Relaxed structures: amorphous SiO2/HfO2 with an oxide layer of 75% Cs and 25% Gd

Each slab has the added oxide between SiO2 below and HfO2 above. Learned potentials melted, quenched and relaxed it. DFT then relaxed only its middle, for up to 12 steps.

A slab (Cs6Gd2Hf24O102Si24), relaxed in r2SCAN:
158
Lattice="10.5 0 0 0 10.5 0 0 0 30" pbc="T T F"
O 0.8 4.905 5.107
O 2.121 7.28 5.091
O 3.674 9.359 5.397
O 4.831 1.484 5.501
O 0.813 2.128 5.453
O 10.127 7.461 5.463
O 3.021 3.514 5.568
Si 0.868 6.426 5.675
O 6.137 9.443 5.732
Si 1.425 3.586 5.856
O 0.05 10.174 5.866
Si 4.831 10.38 5.975
Si 3.241 7.932 6.063
O 5.405 4.219 6.241
O 4.287 6.705 6.248
Si 4.372 2.923 6.257
Si 9.913 8.779 6.416
O 6.742 6.724 6.484
Si 0.687 0.964 6.603
O 8.355 8.876 6.646
Si 6.857 8.357 6.728
Si 5.452 5.758 6.855
O 2.126 0.716 7.345
O 1.055 6.288 7.294
O 1.073 3.748 7.431
O 2.691 8.242 7.581
O 4.603 10.493 7.567
O 10.264 1.556 7.826
O 4.023 2.496 7.8
O 0.096 8.623 7.878
Si 3.498 0.993 8.198
Si 1.317 7.613 8.184
O 6.269 8.581 8.214
O 5.309 5.519 8.461
Si 0.381 2.865 8.586
O 9.57 3.478 9.367
O 3.374 4.234 9.463
O 1.458 2.491 9.73
Si 6.767 9.079 9.66
O 7.807 10.36 9.714
O 3.402 0.695 9.791
O 1.534 7.597 9.777
Si 4.513 5.272 9.852
O 1.105 4.99 10.152
O 5.405 9.623 10.319
O 5.583 1.883 10.452
Si 2.203 3.767 10.474
O 3.842 6.566 10.586
O 7.436 7.917 10.563
Si 4.733 0.514 10.681
Si 9.194 3.187 10.913
O 5.422 4.558 11.011
Si 2.479 7.331 11.071
Si 8.478 0.215 11.162
O 9.396 1.566 11.188
O 7.645 3.443 11.183
O 9.625 6.689 11.199
Si 6.089 3.137 11.367
Si 0.289 5.597 11.404
O 9.329 9.402 11.611
Si 8.623 7.876 11.712
O 2.892 8.72 11.791
O 10.031 4.19 11.936
O 2.619 3.512 11.957
O 1.53 6.449 12.137
O 7.269 0.444 12.244
O 4.578 0.331 12.35
Cs 1.288 1.149 12.869
O 5.848 2.576 12.905
Si 3.764 9.204 13.122
Si 6.013 0.947 13.173
O 8.14 7.651 13.2
O 4.976 8.238 13.378
Cs 4.298 5.269 13.953
O 2.895 9.826 14.247
O 6.117 0.35 14.608
Gd 6.798 8.577 14.716
Cs 10.136 6.245 15.579
O 5.914 7.057 16.019
Cs 9.511 0.923 16.424
Cs 3.273 1.689 16.454
O 8.07 8.587 16.509
Cs 2.985 7.656 16.682
O 1.524 4.872 17.184
O 1.392 10.111 17.354
Hf 7.096 7.197 17.573
O 8.329 5.67 17.744
O 3.549 0.616 18.975
O 3.393 3.512 19.026
Hf 1.517 4.519 19.029
O 5.861 6.328 18.992
O 9.947 0.671 19.129
O 10.171 3.328 19.073
O 6.786 0.709 19.179
O 6.81 8.636 19.169
Hf 1.379 9.88 19.206
O 3.247 8.699 19.333
O 10.092 8.662 19.333
O 6.732 3.714 19.385
Hf 8.661 4.642 19.459
O 2.931 5.88 19.71
Hf 8.437 10.042 19.739
Hf 5.049 10.089 19.652
Hf 4.843 4.742 19.777
O 0.059 5.788 19.785
O 1.342 0.738 20.742
Gd 3.184 2.006 20.712
Hf 10.25 2.045 20.742
O 8.239 6.204 20.686
Hf 6.761 2.147 20.791
Hf 6.562 7.289 20.828
Hf 10.053 7.372 20.833
Hf 3.288 7.428 20.853
O 5.152 0.857 21.109
O 8.439 0.918 21.16
O 1.34 3.398 21.171
O 8.535 3.434 21.226
O 1.421 8.242 21.236
O 4.998 8.691 21.236
O 5.037 3.435 21.292
O 4.96 6.125 21.292
O 8.375 8.662 21.303
O 3.201 2.235 22.929
O 6.698 2.236 22.931
O 10.2 2.231 22.933
O 3.2 7.483 22.945
O 6.699 7.484 22.945
O 10.199 7.48 22.944
O 3.2 4.761 23.13
O 6.705 4.761 23.135
O 10.202 4.759 23.131
O 3.201 10.009 23.133
O 6.703 10.009 23.135
O 10.201 10.004 23.137
Hf 1.451 3.646 23.415
Hf 4.951 3.649 23.415
Hf 8.453 3.647 23.418
Hf 1.452 8.894 23.428
Hf 4.951 8.896 23.428
Hf 8.45 8.894 23.43
Hf 3.202 0.985 24.514
Hf 6.701 0.984 24.516
Hf 10.202 0.98 24.517
Hf 3.201 6.228 24.524
Hf 6.703 6.23 24.526
Hf 10.203 6.227 24.524
O 1.454 2.275 24.886
O 4.947 2.277 24.886
O 8.447 2.273 24.888
O 1.45 5.081 24.946
O 4.951 5.082 24.944
O 8.456 5.08 24.949
O 1.451 7.522 24.9
O 4.95 7.522 24.9
O 8.446 7.521 24.902
O 1.452 10.337 24.947
O 4.952 10.338 24.945
O 8.451 10.335 24.95

A slab (Cs6Gd2Hf24O102Si24), relaxed in r2SCAN:
158
Lattice="10.5 0 0 0 10.5 0 0 0 30" pbc="T T F"
O 8.537 1.519 5.109
O 7.627 9.33 5.146
O 7.318 6.586 5.211
O 9.685 7.836 5.341
O 8.149 4.062 5.384
O 0.241 3.421 5.452
O 1.026 5.926 5.615
Si 7.677 0.293 5.84
Si 9.214 2.897 5.768
O 5.529 4.662 5.756
Si 8.112 7.9 5.776
Si 7.079 5.138 5.946
O 2.837 4.144 6.003
Si 0.442 7.311 6.194
O 6.146 0.677 6.273
Si 1.261 4.443 6.253
O 1.574 8.473 6.46
Si 4.309 4.074 6.682
O 4.557 2.524 6.994
O 8.451 0.153 7.258
O 9.367 2.627 7.366
O 7.882 7.853 7.397
O 7.405 5.312 7.537
Si 5.653 1.527 7.593
O 10.353 6.924 7.645
O 3.285 7.091 7.758
Si 2.449 8.462 7.843
O 0.984 4.418 7.873
Si 8.473 1.536 8.126
O 4.376 4.827 8.116
O 7.002 2.208 8.196
O 3.362 9.729 8.191
Si 7.291 6.694 8.386
O 5.745 7.101 8.534
Si 4.351 6.326 8.692
O 5.203 0.721 8.907
O 1.492 8.34 9.133
Si 0.026 7.678 9.157
O 1.141 2.109 9.348
Si 0.951 3.703 9.28
Si 4.042 10.294 9.545
O 8.958 1.092 9.595
O 9.592 8.961 9.561
O 7.893 6.47 9.835
O 10.098 4.077 10.11
O 2.193 4.351 10.114
O 3.959 6.323 10.24
O 3.058 0.759 10.356
O 0 6.639 10.393
O 4.607 9.17 10.529
Si 9.517 10.324 10.464
Si 1.646 1.381 10.737
O 0.466 0.309 11.081
Si 10.172 5.279 11.207
Si 7.52 6.26 11.412
O 6.082 5.504 11.602
O 8.454 10.105 11.649
Si 2.203 4.155 11.728
Si 4.523 6.056 11.722
O 1.943 2.532 11.904
Cs 6.555 2.188 12.002
O 8.731 5.314 11.954
O 7.567 7.659 12.113
Si 4.534 9.093 12.213
O 3.588 4.81 12.306
O 0.88 4.964 12.266
O 4.515 7.437 12.535
O 6.036 9.673 12.617
Si 7.584 9.17 12.709
O 3.376 9.905 12.835
O 8.213 9.222 14.132
Cs 0.968 9.633 14.454
Cs 3.76 1.513 15.074
Cs 5.343 7.453 16.264
O 3.098 9.377 16.277
Gd 8.014 9.782 16.26
O 9.782 0.308 16.436
O 6.524 0.82 16.616
O 5.824 4.737 16.689
Cs 1.401 6.525 16.917
O 1.287 2.071 17.012
Cs 8.57 4.717 17.215
O 7.972 8.046 17.488
O 3.355 4.391 17.62
O 3.811 1.251 17.898
Si 4.957 4.599 18.009
Hf 3.17 9.667 18.135
Hf 10.383 1.003 18.169
Hf 5.81 1.202 18.354
Hf 2.525 2.747 18.38
O 8.758 2.212 18.648
O 3.19 7.742 18.673
O 5.366 3.172 18.808
O 1.442 10.235 18.88
O 5.117 9.87 18.96
O 5.075 5.808 19.119
O 0.086 7.453 19.152
Hf 8.693 8.119 19.324
O 0.732 2.51 19.434
O 9.513 9.979 19.366
O 8.556 6.151 19.968
O 1.735 5.359 20.11
O 6.701 1.221 20.205
O 3.144 2.751 20.319
Hf 3.228 6.669 20.308
O 7.074 8.401 20.527
Hf 8.579 2.644 20.565
Hf 0.042 6.215 20.795
Hf 0.638 9.467 20.812
O 6.991 3.832 20.875
Gd 6.509 6.056 20.933
Hf 5.649 9.682 20.941
Hf 5.172 2.825 20.964
O 1.797 7.848 21.095
Hf 1.393 2.357 21.273
O 4.56 7.961 21.337
O 1.78 0.533 21.356
O 9.799 4.223 21.355
O 4.576 0.913 21.488
O 9.681 1.238 21.452
O 4.464 4.668 21.467
O 9.694 8.065 21.47
O 5.682 2.709 23.044
O 5.68 6.213 23.046
O 5.679 9.72 23.042
O 0.434 2.704 23.064
O 0.433 6.209 23.067
O 0.434 9.711 23.066
O 3.153 2.711 23.247
O 3.151 6.213 23.244
O 3.151 9.712 23.245
O 8.407 9.709 23.25
O 8.407 2.706 23.252
O 8.408 6.209 23.254
Hf 4.27 0.962 23.526
Hf 9.525 0.957 23.546
Hf 4.269 4.462 23.527
Hf 9.522 4.457 23.549
Hf 4.268 7.964 23.525
Hf 9.523 7.96 23.549
Hf 1.689 2.708 24.646
Hf 6.93 2.707 24.632
Hf 1.689 6.21 24.646
Hf 6.93 6.21 24.633
Hf 1.689 9.71 24.647
Hf 6.93 9.711 24.631
O 0.394 0.962 25.023
O 5.638 0.966 25.003
O 0.392 4.459 25.023
O 5.637 4.464 25
O 0.393 7.961 25.023
O 5.638 7.969 24.996
O 2.838 0.959 25.064
O 8.08 0.956 25.065
O 2.836 4.462 25.061
O 8.076 4.457 25.064
O 2.837 7.96 25.063
O 8.078 7.96 25.066

A slab (Cs6Gd2Hf24O102Si24), relaxed in r2SCAN:
158
Lattice="10.5 0 0 0 10.5 0 0 0 30" pbc="T T F"
O 8.168 8.371 5.249
O 0.289 7.352 5.251
O 7.539 0.433 5.409
O 5.524 9.154 5.381
O 8.546 5.795 5.459
O 2.95 8.216 5.456
O 7.878 3.098 5.785
Si 9.219 7.242 5.784
Si 7.068 9.426 5.851
O 3.415 0.221 6.111
Si 4.06 9.236 6.11
O 9.895 1.526 6.178
O 10.325 4.081 6.156
Si 1.636 7.568 6.177
Si 8.265 1.59 6.286
O 1.94 2.366 6.304
Si 8.732 4.411 6.277
Si 0.412 2.685 6.721
O 2.099 6.208 6.95
Si 2.875 1.327 7.155
O 9.375 7.399 7.401
O 1.203 8.597 7.367
O 7.112 9.356 7.483
O 4.313 8.902 7.661
O 4.19 2.051 7.801
O 8.316 4.594 7.821
O 7.849 1.303 7.865
O 9.588 9.929 8.115
Si 10.303 8.498 8.164
O 1.874 0.763 8.345
O 0.317 2.795 8.35
O 5.764 4.244 8.35
O 3.12 4.274 8.375
Si 2.657 5.803 8.425
Si 8.041 10.284 8.45
Si 4.426 3.384 8.704
O 3.954 6.67 8.88
Si 7.194 4.909 8.967
O 7.15 6.571 9.147
Si 4.204 8.246 9.116
Si 0.927 1.662 9.327
O 1.458 5.937 9.504
O 0.07 8.158 9.699
O 7.746 9.469 9.822
Si 7.06 7.944 10.041
O 5.511 8.377 10.044
O 3.064 8.985 9.966
O 10.242 1.017 10.262
O 2.01 2.166 10.355
O 4.327 3.167 10.353
O 7.589 4.283 10.408
Si 0.722 6.928 10.531
O 9.954 6.305 11.268
Si 3.052 2.798 11.387
O 7.611 7.633 11.521
Si 2.519 8.945 11.498
Cs 6.17 0.841 11.605
O 1.75 7.509 11.636
O 1.443 10.151 11.606
O 9.827 3.685 11.722
Si 0.115 0.558 11.792
Si 8.224 3.994 11.945
O 2.071 3.938 12.082
Si 8.797 6.807 12.275
O 9.405 10.228 12.481
O 3.583 1.847 12.554
O 3.558 9.215 12.667
O 0.632 1.758 12.795
O 7.427 2.95 12.803
Si 0.592 3.472 12.753
O 8.123 5.445 12.8
O 9.393 7.737 13.446
Gd 2.595 0.281 13.919
Si 9.718 9.323 13.871
O 0.419 4.053 14.192
Cs 5.918 8.555 14.191
O 0.756 9.575 14.201
Cs 4.875 3.89 14.454
Cs 1.734 6.615 15.015
O 8.66 9.66 15.016
Cs 9.136 2.101 15.457
O 3.912 0.011 15.566
O 4.682 6.604 15.591
Cs 7.968 5.603 16.047
O 4.22 2.353 17.004
O 0.379 8.451 16.989
Gd 8.755 9.06 17.196
Hf 4.616 7.033 17.435
Hf 4.061 0.369 17.47
O 6.389 8.232 17.585
O 3.334 8.684 17.8
O 9.293 0.452 17.915
O 5.721 5.302 17.953
O 3.177 5.587 18.051
O 2.189 0.46 18.286
O 5.938 0.225 18.361
Hf 4.282 3.642 18.476
Hf 1.399 8.903 18.549
O 9.437 5.255 18.565
O 2.356 3.496 19.288
O 9.653 8.66 19.287
O 6.074 3.339 19.391
O 4.144 1.822 19.639
O 1.211 7.155 19.592
O 4.941 7.21 19.648
Hf 6.111 8.806 19.584
Hf 9.467 0.36 19.847
O 0.232 2.094 19.826
Hf 9.45 3.635 19.829
O 8.176 2.044 19.913
Hf 2.376 5.497 19.872
Hf 6.175 5.565 19.904
O 7.553 7.212 19.901
Hf 6.145 1.398 20.015
Hf 2.17 1.515 19.998
Hf 9.555 6.721 19.972
O 0.932 10.181 20.39
O 0.516 4.849 20.544
O 4.271 4.841 20.482
O 4.698 9.957 20.497
O 7.599 10.093 20.453
O 7.982 4.802 20.585
O 2.553 0.863 22.099
O 6.05 0.86 22.098
O 9.553 0.858 22.098
O 2.546 6.111 22.093
O 6.053 6.108 22.095
O 9.555 6.108 22.096
O 2.551 3.585 22.289
O 6.053 3.583 22.289
O 9.553 3.58 22.285
O 2.553 8.837 22.29
O 6.052 8.833 22.287
O 9.553 8.832 22.287
Hf 0.801 4.702 22.578
Hf 4.302 4.7 22.577
Hf 7.804 4.7 22.578
Hf 0.803 9.953 22.581
Hf 4.303 9.953 22.582
Hf 7.803 9.95 22.58
Hf 2.552 2.117 23.682
Hf 6.052 2.115 23.681
Hf 9.552 2.116 23.68
Hf 2.551 7.365 23.678
Hf 6.052 7.365 23.677
Hf 9.553 7.365 23.678
O 7.802 0.824 24.049
O 4.298 6.075 24.045
O 7.804 6.074 24.048
O 0.802 0.825 24.053
O 4.303 0.826 24.054
O 0.8 3.267 24.107
O 4.301 3.267 24.107
O 7.804 3.266 24.108
O 0.802 6.074 24.051
O 0.801 8.516 24.107
O 4.303 8.515 24.107
O 7.801 8.515 24.107

A slab (Cs6Gd2Hf24O102Si24), relaxed in r2SCAN:
158
Lattice="10.5 0 0 0 10.5 0 0 0 30" pbc="T T F"
O 8.62 4.161 5.08
O 0.747 5.16 5.238
O 5.714 4.137 5.273
O 2.702 7.331 5.366
O 5.277 7.773 5.552
O 3.892 2.138 5.7
O 7.341 6.293 5.69
Si 7.195 4.681 5.751
Si 10.064 4.243 5.9
O 3.81 9.864 5.878
O 3.202 4.806 5.989
Si 2.022 5.938 5.955
Si 4.367 3.67 6.123
Si 3.845 8.242 6.12
O 0.061 2.708 6.249
O 7.486 8.92 6.338
Si 6.628 7.547 6.406
O 9.301 0.423 6.519
Si 3.911 0.792 6.658
Si 8.727 9.537 7.17
O 7.202 4.192 7.289
O 1.394 6.51 7.338
O 9.757 8.275 7.252
Si 9.943 1.676 7.373
O 9.688 4.899 7.351
O 2.667 0.768 7.669
O 5.21 1.019 7.654
O 4.679 3.568 7.712
O 3.847 7.892 7.724
O 6.277 7.185 7.973
Si 0.535 7.675 8.058
Si 8.517 4.153 8.208
O 8.979 2.593 8.325
O 1.433 8.998 8.302
O 0.371 0.977 8.505
Si 5.148 2.332 8.641
O 8.257 10.079 8.62
Si 1.675 0.043 8.706
Si 4.896 7.31 8.831
O 2.197 4.071 9.204
O 4.328 5.88 9.349
O 6.523 2.76 9.452
O 8.338 5.05 9.502
O 0.139 7.184 9.571
O 4.149 1.967 9.852
Si 3.09 5.03 10.039
O 4.859 8.193 10.142
Si 7.843 10.314 10.161
O 2.054 0.115 10.285
O 6.231 10.312 10.284
O 8.142 1.294 10.879
Cs 0.458 2.737 10.933
O 2.177 6.081 10.928
Si 7.072 2.549 10.974
Si 0.693 6.682 11.028
O 8.486 9.125 11.042
Si 8.501 5.286 11.07
Si 5.359 9.282 11.183
Si 4.193 2.598 11.339
O 3.897 4.178 11.292
O 10.067 5.504 11.465
O 7.908 3.828 11.623
O 7.679 6.567 11.588
Si 2.694 0.187 11.788
O 5.739 2.368 11.921
O 4.149 10.038 11.852
O 3.035 1.775 12.155
O 0.694 7.762 12.219
Si 7.86 8.126 12.213
O 6.282 8.611 12.315
O 1.713 10.051 12.88
Cs 5.084 6.04 13.4
Si 1.662 8.414 13.435
O 3.091 7.777 13.483
O 8.599 8.161 13.566
Cs 9.418 0.141 14.484
Cs 8.8 5.707 14.791
O 0.92 8.465 14.879
O 6.774 7.319 16.05
Cs 4.293 8.574 16.154
Cs 6.104 2.468 16.838
Gd 0.574 8.225 17.086
O 9.438 6.906 17.18
O 9.449 9.664 17.284
Hf 7.745 8.262 17.382
O 6.41 9.898 17.422
O 1.214 6.722 18.8
O 7.44 6.823 18.902
O 0.922 1.292 19.035
O 4.332 1.314 18.983
O 7.912 1.305 18.964
O 1.043 4.121 19.046
O 7.638 4.13 18.983
Gd 9.633 5.447 18.992
O 1.057 9.319 19.021
O 4.401 4.101 19.057
O 4.357 6.591 19.055
O 4.254 9.348 19.171
Hf 6.114 0.028 19.319
Hf 9.628 0.125 19.317
O 7.932 9.298 19.344
Hf 2.661 5.395 19.499
Hf 6.034 5.407 19.515
Hf 2.647 0.207 19.557
Hf 7.901 2.743 20.524
Hf 4.411 2.712 20.584
Hf 0.83 2.774 20.56
O 9.634 6.928 20.588
Hf 0.904 7.992 20.598
Hf 4.351 7.974 20.635
O 6.143 1.623 20.723
O 9.621 1.613 20.747
Hf 7.823 7.893 20.71
O 2.641 1.647 20.909
O 2.606 6.834 20.931
O 9.613 4.094 20.982
O 6.077 6.787 20.998
O 6.08 9.327 21.039
O 9.8 9.431 21.029
O 2.667 4.142 21.073
O 6.098 4.119 21.079
O 2.594 9.383 21.102
O 0.883 2.972 22.715
O 4.381 2.977 22.713
O 7.89 2.972 22.715
O 0.886 8.221 22.723
O 4.385 8.225 22.721
O 7.894 8.22 22.724
O 0.882 0.249 22.918
O 7.886 0.247 22.917
O 4.383 0.251 22.913
O 0.884 5.499 22.916
O 4.386 5.503 22.908
O 7.887 5.5 22.913
Hf 2.635 4.389 23.197
Hf 6.135 4.39 23.196
Hf 9.636 4.387 23.201
Hf 2.632 9.637 23.206
Hf 6.134 9.638 23.205
Hf 9.636 9.635 23.209
Hf 0.883 1.726 24.303
Hf 4.383 1.727 24.297
Hf 7.884 1.724 24.301
Hf 0.886 6.972 24.308
Hf 4.387 6.973 24.303
Hf 7.888 6.971 24.306
O 2.634 0.581 24.728
O 6.132 0.58 24.726
O 9.632 0.579 24.731
O 2.632 3.022 24.672
O 6.132 3.02 24.667
O 9.633 3.02 24.677
O 2.639 5.826 24.725
O 6.136 5.827 24.724
O 9.635 5.825 24.729
O 2.634 8.269 24.679
O 6.137 8.269 24.677
O 9.639 8.267 24.686

A slab (Cs6Gd2Hf24O102Si24), relaxed in r2SCAN:
158
Lattice="10.5 0 0 0 10.5 0 0 0 30" pbc="T T F"
O 6.755 5.609 5.215
O 3.919 6.022 5.206
O 9.316 6.219 5.223
O 10.026 8.776 5.222
O 8.464 3.611 5.39
O 1.366 6.71 5.388
O 8.96 0.891 5.604
Si 8.218 5.173 5.789
Si 10.4 7.28 5.79
O 2.693 2.35 5.902
Si 5.292 5.45 5.889
O 5.055 3.831 5.957
O 0.951 0.298 6.07
Si 9.948 10.167 6.072
Si 2.692 6.386 6.24
Si 8.991 2.382 6.309
O 4.995 1.237 6.597
Si 4.161 2.634 6.574
O 0.071 2.704 6.581
Si 1.38 1.749 6.668
O 3.12 7.67 7.134
O 5.299 9.043 7.208
O 2.547 5.173 7.333
O 5.401 6.365 7.256
O 8.339 5.241 7.408
O 10.437 7.407 7.421
O 9.418 9.768 7.571
Si 5.199 0.071 7.723
O 8.08 2.36 7.663
Si 4.609 7.704 7.791
O 3.86 3.095 8.096
O 1.715 1.569 8.231
O 6.625 0.3 8.431
Si 9.597 8.398 8.42
O 3.906 0.121 8.701
Si 3.162 4.442 8.661
O 8.208 7.57 8.69
Si 8.342 5.941 8.849
Si 7.559 1.54 8.971
Si 2.446 0.571 9.311
O 4.423 5.149 9.428
O 4.612 7.713 9.431
O 9.758 5.826 9.733
O 8.889 1.185 9.845
O 2.059 4.329 9.835
O 7.226 5.261 9.759
O 1.551 9.816 9.807
O 10.051 8.634 9.864
O 6.611 2.354 10.055
Si 4.494 6.419 10.413
O 2.629 1.435 10.687
Si 0.464 9.237 11.095
O 3.087 6.374 11.248
Si 2.209 4.95 11.342
Si 7.162 5.53 11.349
Si 10.092 6.319 11.267
Si 9.28 1.071 11.433
O 5.767 6.415 11.466
Si 6.636 2.556 11.678
O 0.219 1.809 11.834
O 0.391 7.671 11.765
O 9.594 10.036 11.76
O 0.687 5.219 11.86
O 8.541 6.222 11.929
Si 1.728 1.118 12.02
O 6.958 4.109 12.073
O 7.935 1.666 12.21
O 1.528 10.005 12.243
O 3.11 4.027 12.302
O 5.199 2.238 12.388
Cs 4.604 9.356 12.793
O 2.69 1.664 13.218
Si 3.847 2.865 13.215
Cs 1.539 7.344 14.455
Cs 6.247 5.981 14.632
O 4.236 3.346 14.665
O 4.276 8.002 15.361
Cs 9.543 3.127 16.18
Cs 3.77 0.437 16.278
Cs 9.253 8.974 16.532
O 8.225 5.8 16.635
O 2.453 5.841 16.701
Gd 3.636 4 16.939
O 1.965 2.601 17.131
Hf 3.744 7.394 17.123
O 2.156 8.736 17.224
O 5.256 5.825 17.291
Hf 7.129 5.74 18.162
O 5.078 3.29 18.546
O 7.899 0.474 18.641
O 7.716 3.765 18.572
Gd 1.067 5.75 18.604
O 7.654 7.718 18.619
O 5.001 8.235 18.56
O 10.457 7.74 18.746
O 0.178 0.441 18.755
O 2.638 0.481 18.826
O 5.393 0.499 18.841
O 10.469 3.763 18.753
Hf 1.489 2.233 19.049
O 2.65 4.266 19.12
Hf 1.511 9.242 19.095
Hf 6.701 2.128 19.184
O 2.67 7.129 19.215
Hf 6.678 9.371 19.218
O 8.154 5.739 20.079
Hf 3.982 0.5 20.33
Hf 9.373 0.488 20.306
Hf 4.179 3.858 20.295
Hf 9.22 3.974 20.285
Hf 9.217 7.504 20.298
Hf 4.175 7.615 20.351
O 2.931 2.23 20.554
O 8.154 2.201 20.573
O 5.04 5.74 20.65
O 2.93 9.255 20.581
O 8.154 9.283 20.59
O 0.089 5.75 20.743
O 0.168 2.192 20.776
O 5.475 2.236 20.823
O 0.173 9.267 20.794
O 5.469 9.254 20.837
O 4.228 0.49 22.432
O 9.479 0.495 22.43
O 4.232 3.991 22.433
O 9.482 3.997 22.431
O 4.234 7.496 22.435
O 9.485 7.489 22.433
O 1.503 0.49 22.626
O 6.753 0.491 22.629
O 1.507 3.991 22.628
O 6.757 3.992 22.627
O 1.512 7.49 22.626
O 6.759 7.489 22.628
Hf 0.389 2.241 22.913
Hf 5.639 2.242 22.916
Hf 0.391 5.742 22.916
Hf 5.643 5.74 22.917
Hf 0.392 9.239 22.913
Hf 5.64 9.239 22.917
Hf 2.974 0.489 24.015
Hf 8.224 0.491 24.014
Hf 2.974 3.988 24.016
Hf 8.226 3.991 24.016
Hf 2.978 7.489 24.018
Hf 8.228 7.49 24.016
O 1.825 2.238 24.442
O 4.266 2.24 24.385
O 7.076 2.243 24.443
O 9.516 2.243 24.382
O 1.828 5.741 24.446
O 4.269 5.738 24.386
O 7.079 5.74 24.445
O 9.52 5.741 24.388
O 1.827 9.239 24.442
O 4.269 9.242 24.39
O 7.078 9.239 24.443
O 9.518 9.243 24.381

A slab (Cs6Gd2Hf24O102Si24), relaxed in r2SCAN:
158
Lattice="10.5 0 0 0 10.5 0 0 0 30" pbc="T T F"
O 10.09 9.16 5.105
O 9.346 1.275 5.189
O 10.116 6.56 5.174
O 9.196 4.045 5.321
O 2.081 8.043 5.414
Si 0.441 7.893 5.686
O 7.469 5.895 5.855
Si 9.2 10.285 5.881
Si 9.087 5.543 5.966
O 4.703 9.292 6.005
O 7.614 9.796 5.977
Si 9.341 2.633 6.11
O 5.853 1.203 6.171
O 4.55 5.86 6.161
Si 3.198 8.731 6.486
Si 6.062 10.117 6.516
O 5.995 3.833 6.632
Si 6.083 5.442 6.628
O 0.166 2.857 7.012
Si 6.465 2.39 7.114
O 8.076 2.392 7.089
O 2.293 9.936 7.081
O 0.282 7.858 7.328
O 10.027 10.475 7.286
O 1.754 5.787 7.429
Si 3.392 6.002 7.363
O 9.614 5.577 7.542
O 3.493 7.612 7.639
Si 1.002 10.329 7.98
O 6.267 6.156 8.071
Si 0.398 6.431 8.138
O 6.15 9.936 8.133
O 3.85 4.76 8.332
O 1.461 1.271 8.562
O 6.029 2.026 8.632
Si 0.568 2.601 8.554
O 1.531 3.741 9.247
Si 6.369 0.577 9.328
O 1.08 9.408 9.333
O 9.77 2.528 9.529
Si 3.043 4.265 9.648
Si 6.432 6.356 9.623
O 7.667 7.44 9.632
O 10.41 6.567 9.699
O 7.93 0.624 9.867
O 3.958 3.106 10.311
O 5.018 6.697 10.308
Si 9.066 7.27 10.41
O 7.064 5.109 10.493
O 5.445 0.343 10.606
Si 9.142 1.445 10.562
O 2.911 5.486 10.694
O 9.493 8.767 10.695
Si 0.422 9.504 10.795
O 10.403 0.529 11.076
O 3.375 9.731 11.644
Si 4.297 6.05 11.707
Si 4.552 3.057 11.826
O 8.685 6.558 11.843
O 8.67 2.2 11.918
O 6.161 2.819 11.912
Si 4.611 0.209 12.013
O 1.161 8.723 12.01
Si 7.307 5.628 12.05
Cs 0.562 4.555 12.21
O 3.958 1.682 12.45
O 4.187 4.485 12.507
O 5.905 6.231 12.538
O 3.418 7.181 12.517
Si 2.692 8.651 12.657
Si 7.487 2.868 12.829
O 7.889 4.45 13.006
Cs 8.234 9.631 13.116
O 5.449 10.11 13.207
O 2.772 9.001 14.212
O 7.43 2.258 14.293
O 6.841 7.862 14.828
Gd 5.008 8.906 15.008
O 8.699 10.402 15.861
Hf 7.421 1.391 16.121
Cs 6.401 5.219 16.096
O 6.01 10.446 16.157
Cs 0.77 9.543 16.518
Cs 10.496 4.899 16.625
Gd 7.611 8.685 16.624
Cs 3.307 1.739 17.176
O 8.859 2.209 17.302
O 6.092 2.49 17.252
O 5.546 7.871 17.289
O 9.066 7.293 17.538
O 1.196 6.04 18.905
O 4.159 3.886 18.973
O 7.587 4.037 19.048
O 7.508 9.169 18.999
O 0.274 3.501 19.076
O 3.698 9.024 19.147
Hf 9.083 2.53 19.218
Hf 5.816 2.806 19.169
Hf 5.551 8.008 19.195
O 0.48 8.641 19.331
Hf 9.073 7.698 19.427
O 4.783 1.175 19.628
O 4.217 6.573 19.684
Hf 2.293 7.459 19.741
O 9.526 0.695 19.95
O 7.072 6.774 19.883
O 7.277 1.676 20.141
O 2.021 0.757 20.16
Hf 0.62 4.826 20.532
O 9.456 6.119 20.562
Hf 3.751 10.397 20.615
Hf 3.816 4.824 20.677
Hf 7.664 5.061 20.734
Hf 0.529 10.141 20.693
Hf 7.564 10.318 20.668
O 5.733 9.285 21.025
O 5.756 4.04 21.096
O 2.238 3.655 21.187
O 9.215 3.677 21.172
O 2.197 6.16 21.186
O 9.122 9.003 21.191
O 2.213 8.91 21.257
O 0.464 4.932 22.808
O 3.98 4.929 22.81
O 7.468 4.935 22.811
O 0.469 10.185 22.811
O 3.98 10.18 22.816
O 7.48 10.184 22.813
O 0.469 2.409 23.002
O 3.972 2.403 23
O 7.47 2.408 23.004
O 0.475 7.659 22.998
O 3.977 7.656 23.003
O 7.476 7.657 23.008
Hf 2.221 3.522 23.289
Hf 5.721 3.526 23.294
Hf 9.218 3.527 23.292
Hf 2.225 8.775 23.295
Hf 5.728 8.775 23.297
Hf 9.225 8.779 23.295
Hf 0.47 0.942 24.393
Hf 3.973 0.941 24.395
Hf 7.472 0.941 24.395
Hf 0.471 6.192 24.388
Hf 3.974 6.189 24.392
Hf 7.474 6.189 24.396
O 2.221 2.091 24.82
O 5.718 2.092 24.823
O 9.22 2.093 24.822
O 2.222 4.899 24.754
O 5.723 4.9 24.768
O 9.219 4.901 24.764
O 2.222 7.339 24.82
O 5.722 7.341 24.825
O 9.228 7.342 24.822
O 2.222 10.15 24.762
O 5.729 10.151 24.766
O 9.225 10.151 24.769
